Rb3At2IBr3Cl3 (Cm)

Rb3At2IBr3Cl3 was derived from FrIBrCl (R3m; itself a constructed crystal) by replacing 66.7% of the I by At in an ordered pattern, then replacing Fr by Rb.

Our DFT code relaxed the cell in r2SCAN, with our DFT code's soft PAW datasets, plane waves to 620 eV, Gaussian smearing of 0.02 eV. That geometry also served for the hybrid HSE06 (VASP).

Computing times, on virtual CPUs of a shared AMD EPYC server
Method | k-points | One run
r2SCAN (our DFT code) | 4×3×4 | 2.4 min on 2 CPUs
TASK (VASP) | 4×3×4 | not given
M11 (VASP) | 2×2×2 | not given
HSE06 (VASP) | 2×2×2 | not given
One run is the wall time to compute the 12-atom cell from scratch, at fixed geometry with those k-points, plus any analysis of its bands, orbitals and charges, which differs between methods.

Spin-orbit coupling is left out of the properties listed below, though the crystal holds I. The formation energy's elemental references include the Br2 molecule and the I2 molecule. Spin-orbit coupling splits the 6p bands of At by 2 eV or more, so the gaps, masses and densities of states of a method without it are rough.

The crystal is monoclinic (Cm). Its primitive cell in fractional coordinates:
a, b, c = 6.309, 8.471, 9.347 Å; α, β, γ = 72.52°, 109.72°, 90°
Cl 0.8114 0.9062 0.6227
Cl 0.1446 0.5703 0.2893
Cl 0.4747 0.2383 0.9495
Br 0.5317 0.7665 0.0634
Br 0.8644 0.4329 0.7288
Br 0.2026 0.1002 0.4051
At 0.6737 0.8401 0.3473
At 0.008 0.5009 0.0161
I 0.3413 0.1706 0.6826
Rb 0.9955 0.0015 0.991
Rb 0.334 0.6647 0.6681
Rb 0.6711 0.3343 0.3421

Property | Method and value
Band gap (eV) | r2SCAN gives 2.08, HSE06 gives 2.80
Formation energy (eV/atom) | r2SCAN gives −1.303
Volume per atom (Å³) | r2SCAN gives 37.14

In r2SCAN the valence edge is mainly At p and Br p. M11 typically makes a semiconductor's gap 4.2 eV too wide. The hybrid M11 in the program VASP disagrees on the band gap, giving 7.49 eV.

At 0 K, r2SCAN finds no imaginary vibration at the zone centre, though PBEsol in our DFT code finds a vibration that is very soft or unstable.